Relaxed surfaces of LaNi2As2 (I4/mmm)

Miller indices refer to the conventional cell with roughly a = 4.1 Å, c = 10.2 Å. A slab's termination, or an adsorbate's site, needn't be the most stable one. Unless it was free, the lattice is the bulk crystal's, which may come from another functional.

A (103) slab (6 As, 3 La and 6 Ni atoms), relaxed in r2SCAN with the first 5 atoms held:
15
Lattice="4.1095 0 0 -2.0547 8.0234 0 0 0 22.2163" pbc="T T F"
Ni 0 6.51 10.451
As 0 4.193 10.879
La 2.055 1.709 11.108
As 2.055 7.248 11.337
Ni 2.055 4.931 11.766
As 0 7.224 8.199
Ni 2.056 1.53 8.397
As 0.001 2.518 8.466
La 2.055 4.941 8.565
Ni 0.001 0.117 9.012
Ni -0.001 3.301 13.204
As -0.001 0.9 13.75
La 0 6.5 13.652
Ni 2.054 1.888 13.82
As 2.054 4.217 14.017

A (103) slab (6 As, 3 La and 6 Ni atoms), relaxed in r2SCAN with the first 8 atoms held:
15
Lattice="4.1095 0 0 -2.0547 8.0234 0 0 0 22.2163" pbc="T T F"
As 0 7.224 6.949
Ni 2.056 1.53 7.147
As 0.001 2.518 7.216
La 2.055 4.941 7.315
Ni 0.001 0.117 7.762
Ni 0 6.51 9.201
As 0 4.193 9.629
La 2.055 1.709 9.858
As 2.055 7.276 10.01
Ni 2.055 4.97 10.379
Ni -0.001 3.223 11.97
La -0.001 6.458 12.349
As -0.001 0.852 12.502
Ni 2.054 1.837 12.579
As 2.054 4.191 12.656

A (103) slab with H added as an adsorbate (12 As, 1 H, 6 La and 12 Ni atoms), relaxed in r2SCAN with the first 16 atoms held:
31
Lattice="8.219 0 0 -2.0547 8.0234 0 0 0 22.2163" pbc="T T F"
As 0 7.224 6.949
As 4.11 7.224 6.949
Ni 2.056 1.53 7.147
Ni 6.165 1.53 7.147
As 0.001 2.518 7.216
As 4.11 2.518 7.216
La 2.055 4.941 7.315
La 6.165 4.941 7.315
Ni 0.001 0.117 7.762
Ni 4.11 0.117 7.762
Ni 0 6.51 9.201
Ni 4.109 6.51 9.201
As 0 4.193 9.629
As 4.109 4.193 9.629
La 2.055 1.709 9.858
La 6.164 1.709 9.858
As 2.052 7.266 10.001
As 6.168 7.303 10.002
Ni 2.057 4.945 10.419
Ni 6.164 5.002 10.365
Ni 0.02 3.192 11.97
Ni 4.082 3.196 11.954
La 4.102 6.441 12.341
As -0.041 0.854 12.414
As 4.144 0.859 12.424
La 0.002 6.483 12.398
Ni 6.162 1.865 12.577
As 6.167 4.193 12.621
As 2.047 4.13 12.68
Ni 2.05 1.715 12.891
H 2.055 0.561 13.861

A (103) slab with H added as an adsorbate (12 As, 1 H, 6 La and 12 Ni atoms), relaxed in r2SCAN with the first 16 atoms held:
31
Lattice="8.219 0 0 -2.0547 8.0234 0 0 0 22.2163" pbc="T T F"
As 0 7.224 6.949
As 4.11 7.224 6.949
Ni 2.056 1.53 7.147
Ni 6.165 1.53 7.147
As 0.001 2.518 7.216
As 4.11 2.518 7.216
La 2.055 4.941 7.315
La 6.165 4.941 7.315
Ni 0.001 0.117 7.762
Ni 4.11 0.117 7.762
Ni 0 6.51 9.201
Ni 4.109 6.51 9.201
As 0 4.193 9.629
As 4.109 4.193 9.629
La 2.055 1.709 9.858
La 6.164 1.709 9.858
As 2.056 7.272 10.008
As 6.163 7.308 9.996
Ni 2.057 4.972 10.379
Ni 6.159 5.005 10.379
Ni 4.109 3.281 11.941
Ni 0.011 3.304 11.989
La -0.023 6.521 12.337
La 4.137 6.525 12.345
As 4.113 0.914 12.403
Ni 2.05 1.904 12.562
Ni 6.179 1.898 12.557
As 6.166 4.245 12.65
As 2.062 4.264 12.665
As 0.005 0.953 13.068
H 0.003 1.341 14.556

A (103) slab with H added as an adsorbate (12 As, 1 H, 6 La and 12 Ni atoms), relaxed in r2SCAN with the first 16 atoms held:
31
Lattice="8.219 0 0 -2.0547 8.0234 0 0 0 22.2163" pbc="T T F"
As 0 7.224 6.949
As 4.11 7.224 6.949
Ni 2.056 1.53 7.147
Ni 6.165 1.53 7.147
As 0.001 2.518 7.216
As 4.11 2.518 7.216
La 2.055 4.941 7.315
La 6.165 4.941 7.315
Ni 0.001 0.117 7.762
Ni 4.11 0.117 7.762
Ni 0 6.51 9.201
Ni 4.109 6.51 9.201
As 0 4.193 9.629
As 4.109 4.193 9.629
La 2.055 1.709 9.858
La 6.164 1.709 9.858
As 2.055 7.276 10.015
As 6.157 7.309 9.998
Ni 2.066 4.95 10.397
Ni 6.162 4.989 10.35
Ni 4.076 3.158 11.933
La -0.004 6.363 12.33
La 4.067 6.397 12.352
As -0.016 0.673 12.528
As 4.093 0.78 12.474
Ni 2.017 1.721 12.577
As 6.098 4.179 12.611
Ni -0.07 3.078 12.677
As 2.013 4.099 12.668
Ni 6.143 1.76 12.765
H 7.253 2.39 13.76

A (103) slab with S added as an adsorbate (12 As, 6 La, 12 Ni and 1 S atoms), relaxed in r2SCAN with the first 16 atoms held:
31
Lattice="8.219 0 0 -2.0547 8.0234 0 0 0 22.2163" pbc="T T F"
As 0 7.224 6.949
As 4.11 7.224 6.949
Ni 2.056 1.53 7.147
Ni 6.165 1.53 7.147
As 0.001 2.518 7.216
As 4.11 2.518 7.216
La 2.055 4.941 7.315
La 6.165 4.941 7.315
Ni 0.001 0.117 7.762
Ni 4.11 0.117 7.762
Ni 0 6.51 9.201
Ni 4.109 6.51 9.201
As 0 4.193 9.629
As 4.109 4.193 9.629
La 2.055 1.709 9.858
La 6.164 1.709 9.858
As 2.055 7.296 10.037
As 6.164 7.259 10.007
Ni 2.055 5.007 10.41
Ni 6.163 4.964 10.426
Ni 4.14 3.249 11.93
Ni -0.029 3.225 11.956
As 4.123 0.925 12.415
As -0.015 0.86 12.503
La 0.02 6.501 12.468
La 4.084 6.517 12.465
Ni 2.046 1.798 12.608
Ni 6.172 1.88 12.595
As 2.054 4.077 12.573
As 6.166 4.233 12.706
S 2.058 5.617 14.273

A (103) slab with S added as an adsorbate (12 As, 6 La, 12 Ni and 1 S atoms), relaxed in r2SCAN with the first 16 atoms held:
31
Lattice="8.219 0 0 -2.0547 8.0234 0 0 0 22.2163" pbc="T T F"
As 0 7.224 6.949
As 4.11 7.224 6.949
Ni 2.056 1.53 7.147
Ni 6.165 1.53 7.147
As 0.001 2.518 7.216
As 4.11 2.518 7.216
La 2.055 4.941 7.315
La 6.165 4.941 7.315
Ni 0.001 0.117 7.762
Ni 4.11 0.117 7.762
Ni 0 6.51 9.201
Ni 4.109 6.51 9.201
As 0 4.193 9.629
As 4.109 4.193 9.629
La 2.055 1.709 9.858
La 6.164 1.709 9.858
As 2.055 7.253 10.029
As 6.165 7.292 10.007
Ni 2.056 4.946 10.418
Ni 6.155 5 10.419
Ni 4.106 3.306 11.903
Ni 0.029 3.396 11.979
As 4.108 0.901 12.404
As 0.016 1.082 12.543
Ni 6.162 1.906 12.504
Ni 2.076 1.956 12.545
La 4.158 6.529 12.478
La -0.033 6.553 12.475
As 6.168 4.197 12.666
As 2.074 4.282 12.727
S 6.171 7.542 14.265

A (103) slab (12 As, 6 La and 12 Ni atoms), relaxed in r2SCAN with the first 16 atoms held:
30
Lattice="8.219 0 0 -2.0547 8.0234 0 0 0 22.2163" pbc="T T F"
As 0 7.224 6.949
As 4.11 7.224 6.949
Ni 2.056 1.53 7.147
Ni 6.165 1.53 7.147
As 0.001 2.518 7.216
As 4.11 2.518 7.216
La 2.055 4.941 7.315
La 6.165 4.941 7.315
Ni 0.001 0.117 7.762
Ni 4.11 0.117 7.762
Ni 0 6.51 9.201
Ni 4.109 6.51 9.201
As 0 4.193 9.629
As 4.109 4.193 9.629
La 2.055 1.709 9.858
La 6.164 1.709 9.858
As 2.054 7.279 10.013
As 6.164 7.278 10.012
Ni 2.055 4.97 10.372
Ni 6.164 4.969 10.373
Ni 0.001 3.238 11.983
Ni 4.112 3.238 11.982
La 0 6.468 12.349
La 4.11 6.469 12.349
As 0.001 0.862 12.514
As 4.111 0.863 12.512
Ni 2.056 1.845 12.581
Ni 6.166 1.845 12.581
As 2.056 4.199 12.657
As 6.166 4.2 12.66
